Relaxed structures: Pm-3m HoTl(100) on Fm-3m SrO(100)

1 cell of HoTl(100) on 1 of SrO(100), with [001] along [011]; the film is strained by −2.4% and −2.4% in the plane and +5.3% along its normal. The learned potential PET-MAD placed the film on the substrate, for up to three pairs of terminations. DFT then relaxed up to 6 Å on each side of the interface, with the rest of the substrate held and the rest of the film rigid, and the same atoms of each slab alone.

The interface (4 Ho, 7 O, 7 Sr and 4 Tl atoms), relaxed in r2SCAN+rVV10:
22
Lattice="3.6408 0 0 0 3.6408 0 0 0 44.8" pbc="T T F"
Sr 3.64 0 6.61
O 1.819 1.816 6.681
O 3.639 0.001 9.162
Sr 1.821 1.822 9.16
Sr 0 0 11.742
O 1.82 1.82 11.742
O 0 0 14.316
Sr 1.82 1.82 14.316
Sr 0 0 16.891
O 1.82 1.82 16.891
Sr 1.822 1.82 19.437
O 0.001 3.64 19.486
Sr 0.004 3.64 22.003
O 1.824 1.819 22.173
Ho 1.824 1.819 24.401
Tl 0.005 3.639 26.306
Ho 1.826 1.818 28.28
Tl 0.006 3.638 30.253
Ho 1.826 1.818 32.218
Tl 0.012 0.002 34.238
Ho 1.828 1.818 36.179
Tl 0.007 3.635 38.007

The strained slab of Pm-3m HoTl(100) alone (4 Ho and 4 Tl atoms), relaxed in r2SCAN+rVV10:
8
Lattice="3.6408 0 0 0 3.6408 0 0 0 26.88" pbc="T T F"
Ho 1.832 1.815 6.677
Tl 0.012 3.637 8.591
Ho 1.833 1.817 10.574
Tl 0.012 3.637 12.565
Ho 1.833 1.817 14.53
Tl 0.018 0.001 16.55
Ho 1.834 1.817 18.491
Tl 0.013 3.634 20.32

The interface (4 Ho, 7 O, 7 Sr and 4 Tl atoms), relaxed in r2SCAN+rVV10:
22
Lattice="3.6408 0 0 0 3.6408 0 0 0 46.08" pbc="T T F"
Sr 3.64 0 7.133
O 1.819 1.816 7.204
O 3.639 0.001 9.685
Sr 1.821 1.822 9.684
Sr 0 0 12.265
O 1.82 1.82 12.265
O 0 0 14.839
Sr 1.82 1.82 14.839
Sr 0 0 17.414
O 1.82 1.82 17.414
Sr 1.822 1.82 19.982
O 0.002 3.64 20.008
O 1.824 1.82 22.466
Sr 0.003 3.64 22.578
Tl 1.825 1.819 25.052
Ho 0.005 3.64 26.907
Tl 1.826 1.82 28.835
Ho 0.006 3.64 30.816
Tl 1.826 1.82 32.781
Ho 0.005 0 34.79
Tl 1.827 1.821 36.893
Ho 0.003 3.634 38.775

The strained slab of Pm-3m HoTl(100) alone (4 Ho and 4 Tl atoms), relaxed in r2SCAN+rVV10:
8
Lattice="3.6408 0 0 0 3.6408 0 0 0 26.88" pbc="T T F"
Tl 1.83 1.816 6.665
Ho 0.01 3.636 8.502
Tl 1.831 1.816 10.41
Ho 0.01 3.636 12.363
Tl 1.83 1.815 14.328
Ho 0.009 3.636 16.337
Tl 1.831 1.816 18.44
Ho 0.007 3.63 20.323
